Relaxed structures: Fm-3m Au(111) on P3121 Se(10-10)

6 cells of Au(111) on 2 of Se(10-10), with [1-21] along [0001]; the film is strained by −0.1% and −1.1% in the plane and +0.9% along its normal. The learned potential PET-MAD placed the film on the substrate, for up to three pairs of terminations. DFT then relaxed up to 6 Å on each side of the interface, with the rest of the substrate held and the rest of the film rigid, and the same atoms of each slab alone.

The interface (Au30Se36), relaxed in r2SCAN+rVV10:
66
Lattice="0 5.0312 0 -8.6239 0 0 0 0 46.08" pbc="T T F"
Se -6.022 4.926 6.765
Se -1.71 4.926 6.765
Se -7.439 1.598 7.545
Se -3.127 1.598 7.545
Se -6.005 3.26 8.46
Se -1.693 3.26 8.46
Se -8.168 5.018 10.645
Se -3.856 5.018 10.645
Se -5.294 1.677 11.489
Se -0.982 1.677 11.489
Se -8.133 3.354 12.34
Se -3.821 3.354 12.34
Se -5.977 0 14.373
Se -1.665 0 14.373
Se -7.45 1.677 15.224
Se -3.138 1.677 15.224
Se -5.977 3.354 16.075
Se -1.665 3.354 16.075
Se -8.133 0 18.107
Se -3.821 0 18.107
Se -5.294 1.677 18.958
Se -0.982 1.677 18.958
Se -8.133 3.354 19.809
Se -3.821 3.354 19.809
Se -5.977 0 21.842
Se -1.665 0 21.842
Se -7.444 1.695 22.644
Se -3.129 1.674 22.687
Se -1.659 3.346 23.543
Se -6.001 3.366 23.563
Se -8.228 0.178 25.525
Se -3.737 0.007 25.638
Se -5.258 1.565 26.413
Se -0.841 1.754 26.775
Se -7.77 3.466 27.163
Se -3.813 3.29 27.47
Au -0.671 1.448 29.608
Au -3.522 1.441 29.714
Au -6.399 1.487 29.671
Au -7.87 4.016 29.687
Au -5.011 4.034 29.676
Au -2.081 3.991 29.715
Au -7.815 2.289 32.042
Au -6.358 4.797 32.047
Au -4.929 2.294 32.071
Au -2.041 2.295 32.069
Au -3.493 4.803 32.086
Au -0.607 4.822 32.064
Au -7.792 0.636 34.433
Au -4.917 0.636 34.433
Au -2.043 0.636 34.433
Au -6.355 3.152 34.433
Au -3.48 3.152 34.433
Au -0.606 3.152 34.433
Au -6.354 1.481 36.827
Au -3.48 1.481 36.827
Au -0.605 1.481 36.827
Au -7.792 3.997 36.827
Au -4.917 3.997 36.827
Au -2.043 3.997 36.827
Au -7.79 2.32 39.281
Au -4.916 2.32 39.281
Au -2.041 2.32 39.281
Au -6.353 4.835 39.281
Au -3.478 4.835 39.281
Au -0.604 4.835 39.281

The strained slab of Fm-3m Au(111) alone (Au30), relaxed in r2SCAN+rVV10:
30
Lattice="0 5.0312 0 -8.6239 0 0 0 0 23.04" pbc="T T F"
Au -6.338 1.448 6.756
Au -3.463 1.448 6.756
Au -0.589 1.448 6.756
Au -7.775 3.964 6.756
Au -4.901 3.964 6.756
Au -2.026 3.964 6.756
Au -7.776 2.281 9.152
Au -4.901 2.281 9.152
Au -2.026 2.281 9.152
Au -6.338 4.797 9.152
Au -3.464 4.797 9.152
Au -0.589 4.797 9.152
Au -7.776 0.606 11.52
Au -4.901 0.606 11.52
Au -2.026 0.606 11.52
Au -6.338 3.121 11.52
Au -3.464 3.121 11.52
Au -0.589 3.121 11.52
Au -6.338 1.451 13.915
Au -3.463 1.451 13.915
Au -0.589 1.451 13.915
Au -7.776 3.966 13.915
Au -4.901 3.966 13.915
Au -2.026 3.966 13.915
Au -7.774 2.29 16.369
Au -4.899 2.29 16.369
Au -2.025 2.29 16.369
Au -6.337 4.805 16.369
Au -3.462 4.805 16.369
Au -0.587 4.805 16.369
